Relaxed structures: Fm-3m Fe3Si(110) on Pm-3m LaAlO3(110)

1 cell of Fe3Si(110) on 1 of LaAlO3(110), with [1-10] along [001]; the film is strained by −4.8% and −4.8% in the plane and +5.3% along its normal. The learned potential PET-MAD placed the film on the substrate, for up to three pairs of terminations. DFT then relaxed up to 6 Å on each side of the interface, with the rest of the substrate held and the rest of the film rigid, and the same atoms of each slab alone.

The interface (7 Al, 18 Fe, 7 La, 21 O and 6 Si atoms), relaxed in r2SCAN+rVV10:
59
Lattice="3.7748 0 0 0 5.3384 0 0 0 44.8" pbc="T T F"
O 1.888 4.324 7.276
O 0.001 2.528 8.177
La 0.001 5.275 8.241
Al 1.889 2.824 8.35
O 1.889 1.278 9.485
O 1.887 3.895 9.802
O 0 0.019 10.961
Al 1.888 0.003 10.96
La 3.773 2.647 10.986
O 1.888 1.38 12.254
O 1.89 4.064 12.369
La 0 0 13.637
O 0 2.669 13.637
Al 1.887 2.669 13.637
O 1.887 1.335 14.971
O 1.887 4.004 14.971
O 0 0 16.306
Al 1.887 0 16.306
La 0 2.669 16.306
O 1.887 1.335 17.64
O 1.887 4.004 17.64
La 0 0 18.975
O 0 2.669 18.975
Al 1.887 2.669 18.975
O 1.887 4.041 20.272
O 1.888 1.376 20.363
O 3.774 0.017 21.633
La 0 2.664 21.636
Al 1.888 5.33 21.65
O 1.893 3.937 22.891
O 1.883 1.224 23.123
O 3.771 2.628 24.201
Al 1.883 2.715 24.248
La 0.011 5.314 24.345
O 1.825 4.037 25.555
Fe 2.416 2.563 27.026
Fe 2.429 0.025 27.075
Fe 0.559 3.965 27.255
Si 0.523 1.295 27.352
Fe 2.425 1.303 29.227
Si 2.429 3.961 29.232
Fe 0.537 2.669 29.252
Fe 0.536 5.264 29.252
Si 0.549 1.297 31.252
Fe 2.437 2.611 31.286
Fe 0.549 3.967 31.297
Fe 2.438 5.321 31.284
Fe 2.442 1.298 33.328
Fe 0.555 2.632 33.328
Si 2.442 3.967 33.328
Fe 0.555 5.301 33.328
Si 0.555 1.298 35.416
Fe 2.442 2.632 35.416
Fe 0.555 3.967 35.416
Fe 2.442 5.301 35.416
Fe 2.442 1.298 37.504
Fe 0.555 2.632 37.504
Si 2.442 3.967 37.504
Fe 0.555 5.301 37.504

The strained slab of Fm-3m Fe3Si(110) alone (18 Fe and 6 Si atoms), relaxed in r2SCAN+rVV10:
24
Lattice="3.7748 0 0 0 5.3384 0 0 0 24" pbc="T T F"
Si 0.549 1.304 6.872
Fe 2.436 2.611 6.865
Fe 0.549 3.973 6.897
Fe 2.436 5.335 6.865
Fe 0.549 2.66 8.916
Fe 0.548 5.285 8.916
Fe 2.436 1.303 8.952
Si 2.436 3.973 8.985
Si 0.548 1.303 10.955
Fe 2.436 2.614 10.995
Fe 0.549 3.973 10.992
Fe 2.436 5.331 10.995
Fe 2.436 1.303 13.044
Fe 0.548 2.638 13.044
Si 2.436 3.972 13.044
Fe 0.548 5.307 13.044
Si 0.548 1.303 15.132
Fe 2.436 2.638 15.132
Fe 0.548 3.972 15.132
Fe 2.436 5.307 15.132
Fe 2.436 1.303 17.22
Fe 0.548 2.638 17.22
Si 2.436 3.972 17.22
Fe 0.548 5.307 17.22
